Relaxed structures from a DFT study of the aqueous equilibrium [Ag(H2O)4]⁺ + C2O4²⁻ ⇌ [Ag(C2O4)(H2O)2]⁻ + 2 H2O; ligand, in any protonation state: oxalate

They can include metastable forms and fragments. Learned potentials proposed many of the starting structures.

A dissolved species (1 Ag, 2 C, 2 H and 5 O atoms, charge -1, singlet), relaxed in B3LYP-D4 in a continuum of water:
10
pbc="F F F"
Ag -0.466 0.48 -0.804
O -0.371 -1.499 0.403
C 0.551 -1.579 1.271
O 0.746 -2.554 2.024
C 1.53 -0.344 1.405
O 1.322 0.649 0.643
O 2.445 -0.421 2.248
O -1.605 1.521 -2.43
H -2.541 1.261 -2.445
H -1.613 2.486 -2.315

A dissolved species (1 Ag, 2 C, 4 H and 6 O atoms, charge -1, singlet), relaxed in B3LYP-D4 in a continuum of water:
13
pbc="F F F"
Ag 0.605 0.287 0.136
O -1.413 0.057 1.326
C -1.813 -1.127 1.534
O -2.881 -1.436 2.104
C -0.886 -2.308 1.033
O 0.176 -1.997 0.417
O -1.26 -3.475 1.276
O 2.456 1.689 -0.002
O -0.148 1.098 -2.187
H 0.616 1.538 -2.594
H 3.122 1.317 -0.602
H 2.213 2.541 -0.401
H -0.785 1.815 -2.039

A dissolved species (1 Ag, 2 C, 2 H and 5 O atoms, charge -1, singlet), relaxed in B3LYP-D4 in a continuum of water:
10
pbc="F F F"
Ag -0.66 1.122 0.366
O 0.837 -0.706 0.805
C 0.793 -1.07 -0.405
O 0.106 -0.47 -1.279
C 1.615 -2.3 -0.83
O 2.783 -2.075 -1.237
O 1.042 -3.414 -0.731
O -1.795 2.946 0.99
H -2.148 2.863 1.892
H -2.573 3.103 0.429

A dissolved species with 12 outer waters (1 Ag, 2 C, 28 H and 18 O atoms, charge -1, singlet), relaxed in B3LYP-D4 in a continuum of water:
49
pbc="F F F"
Ag 0.747 0.123 0.598
O -0.887 -0.212 2.31
C -1.389 -1.373 2.364
O -2.476 -1.672 2.905
C -0.566 -2.527 1.683
O 0.405 -2.17 0.957
O -0.921 -3.706 1.897
O 2.569 1.426 0.103
O -0.6 0.969 -1.352
H 0.023 1.102 -2.108
H 2.926 1.033 -0.732
H 2.193 2.317 -0.119
H -0.829 1.868 -1.027
O 1.201 1.305 -3.393
H 2.036 0.939 -3.013
H 1.382 2.246 -3.535
O 3.384 0.166 -2.166
H 3.246 -0.819 -2.189
H 4.277 0.321 -2.509
O 2.886 -2.484 -2.337
H 3.603 -2.965 -2.778
H 2.684 -3.011 -1.518
O 2.299 -3.792 -0.037
H 1.801 -4.637 -0.028
H 1.635 -3.172 0.361
O -4.242 0.346 3.559
H -5.107 0.025 3.266
H -3.613 -0.392 3.353
O -3.114 0.091 -0.579
H -2.24 0.239 -1.002
H -3.053 0.639 0.235
O -4.878 1.462 -2.188
H -4.234 0.977 -1.614
H -4.391 2.241 -2.495
O -2.65 1.704 1.691
H -3.387 1.503 2.307
H -1.95 1.063 1.979
O 0.286 -5.724 0.455
H 0.482 -6.434 1.084
H -0.138 -5.011 0.998
O -1.352 3.331 -0.082
H -1.958 3.937 -0.534
H -1.89 2.874 0.608
O 1.385 3.825 -0.284
H 0.416 3.679 -0.189
H 1.494 4.205 -1.169
O 4.068 1.156 2.401
H 4.862 1.702 2.306
H 3.573 1.287 1.559

A dissolved species with 12 outer waters (1 Ag, 2 C, 26 H and 17 O atoms, charge -1, singlet), relaxed in B3LYP-D4 in a continuum of water:
46
pbc="F F F"
Ag -0.724 0.709 -1.135
O -0.116 -1.166 -0.017
C 0.863 -1.116 0.781
O 1.36 -2.108 1.358
C 1.476 0.302 1.059
O 1.212 1.202 0.22
O 2.184 0.44 2.084
O -2.011 1.963 -2.412
H -2.921 1.57 -2.333
H -2.013 2.869 -1.994
O 0.573 3.898 0.142
H 0.698 4.268 1.048
H 0.846 2.957 0.22
O -1.161 -5.332 -0.879
H -0.683 -5.09 -0.045
H -0.606 -6.006 -1.299
O 1.051 4.733 2.743
H 1.476 5.603 2.79
H 1.781 4.081 2.902
O -2.675 -1.407 -3.534
H -2.046 -1.941 -2.989
H -2.113 -0.764 -4.02
O -0.837 -2.847 -2.083
H -0.548 -2.327 -1.301
H -0.995 -3.754 -1.731
O 2.509 -0.817 4.556
H 2.852 -1.68 4.246
H 2.321 -0.357 3.71
O 3.014 2.854 3.02
H 3.259 2.653 3.936
H 2.709 1.988 2.642
O -1.177 0.665 -4.725
H -1.572 1.022 -5.534
H -1.435 1.293 -4.015
O -4.214 0.433 -2.245
H -4.956 0.629 -2.836
H -3.718 -0.307 -2.687
O 0.068 -4.518 1.422
H 0.737 -5.124 1.775
H 0.53 -3.644 1.347
O -1.752 4.32 -1.177
H -2.453 4.475 -0.526
H -0.926 4.174 -0.64
O 3.28 -3.11 3.059
H 4.172 -2.985 2.701
H 2.681 -2.698 2.396
